Relaxed crystal structures

Sc4Hf3O12 (P-1), relaxed in r2SCAN:
{"group": "P-1", "cell": {"a": 6.185, "b": 6.107, "c": 6.126, "alpha": 99.21, "beta": 99.62, "gamma": 99.61}, "sites": [["Hf", "1a", 0, 0, 0], ["Hf", "2i", 0.1413, 0.3149, 0.6118], ["Sc", "2i", 0.6028, 0.1357, 0.3098], ["Sc", "2i", 0.3229, 0.6095, 0.1414], ["O", "2i", 0.3189, 0.9401, 0.0917], ["O", "2i", 0.0984, 0.3212, 0.9399], ["O", "2i", 0.9428, 0.0875, 0.3239], ["O", "2i", 0.4159, 0.5752, 0.8166], ["O", "2i", 0.8258, 0.428, 0.5817], ["O", "2i", 0.5841, 0.8202, 0.4276]]}

Y4Hf3O12 (P-1), relaxed in r2SCAN:
{"group": "P-1", "cell": {"a": 6.293, "b": 6.548, "c": 6.342, "alpha": 99.92, "beta": 99.71, "gamma": 98.26}, "sites": [["Hf", "1a", 0, 0, 0], ["Hf", "2i", 0.1522, 0.3324, 0.6019], ["Y", "2i", 0.6138, 0.1331, 0.3005], ["Y", "2i", 0.3025, 0.61, 0.1342], ["O", "2i", 0.3134, 0.9412, 0.066], ["O", "2i", 0.0798, 0.3008, 0.9105], ["O", "2i", 0.9817, 0.1222, 0.3207], ["O", "2i", 0.4095, 0.5652, 0.81], ["O", "2i", 0.8302, 0.4258, 0.571], ["O", "2i", 0.5873, 0.8197, 0.4162]]}

Na3W4O12 (Im-3), relaxed in r2SCAN:
{"group": "Im-3", "cell": {"a": 7.671}, "sites": [["Na", "6b", 0, 0.5, 0.5], ["W", "8c", 0.25, 0.25, 0.25], ["O", "24g", 0, 0.2315, 0.272]]}

La3Ti4O12 (Pmma), no spin, relaxed in r2SCAN:
{"group": "Pmma", "cell": {"a": 7.769, "b": 7.772, "c": 7.833}, "sites": [["La", "2e", 0.25, 0, 0.0008], ["La", "2e", 0.25, 0, 0.4947], ["La", "2f", 0.25, 0.5, 0.4869], ["Ti", "8l", 0.0003, 0.2572, 0.7576], ["O", "4g", 0, 0.2248, 0], ["O", "4h", 0, 0.2362, 0.5], ["O", "4i", 0.0352, 0, 0.2524], ["O", "4j", 0.0253, 0.5, 0.7173], ["O", "4k", 0.25, 0.2102, 0.7452], ["O", "4k", 0.25, 0.2721, 0.2603]]}

Sr3Nb4O12 (Pmma), relaxed in r2SCAN:
{"group": "Pmma", "cell": {"a": 8, "b": 7.989, "c": 7.993}, "sites": [["Sr", "2e", 0.25, 0, -0.0002], ["Sr", "2e", 0.25, 0, 0.4989], ["Sr", "2f", 0.25, 0.5, 0.4982], ["Nb", "8l", 0, 0.254, 0.7541], ["O", "4g", 0, 0.2356, 0], ["O", "4h", 0, 0.2451, 0.5], ["O", "4i", 0.0068, 0, 0.251], ["O", "4j", 0.0056, 0.5, 0.7323], ["O", "4k", 0.25, 0.2368, 0.7435], ["O", "4k", 0.25, 0.2494, 0.2574]]}

Sr3Nb4O12 (Pnma), relaxed in r2SCAN:
{"group": "Pnma", "cell": {"a": 22.797, "b": 7.934, "c": 5.638}, "sites": [["Sr", "4c", 0.0287, 0.25, 0.0313], ["Sr", "4c", 0.1842, 0.25, 0.5348], ["Sr", "4c", 0.3087, 0.25, 0.033], ["Nb", "8d", 0.0668, 0.5036, 0.5352], ["Nb", "8d", 0.1863, 0.5001, 0.0339], ["O", "4c", 0.0685, 0.25, 0.4818], ["O", "4c", 0.1929, 0.25, 0.075], ["O", "4c", 0.3114, 0.25, 0.4949], ["O", "4c", 0.4295, 0.25, 0.0902], ["O", "8d", 0.0073, 0.5223, 0.2674], ["O", "8d", 0.12, 0.0354, 0.8086], ["O", "8d", 0.1354, 0.5158, 0.32], ["O", "8d", 0.2435, 0.0192, 0.7572]]}

Sr3Nb4O12 (Cmmm), relaxed in r2SCAN:
{"group": "Cmmm", "cell": {"a": 7.993, "b": 15.975, "c": 4.001}, "sites": [["Sr", "2b", 0.5, 0, 0], ["Sr", "4i", 0, 0.2489, 0], ["Nb", "8q", 0.2462, 0.123, 0.5], ["O", "8p", 0.2571, 0.1287, 0], ["O", "4h", 0.2702, 0, 0.5], ["O", "4f", 0.25, 0.25, 0.5], ["O", "4j", 0, 0.1306, 0.5], ["O", "4j", 0, 0.3717, 0.5]]}
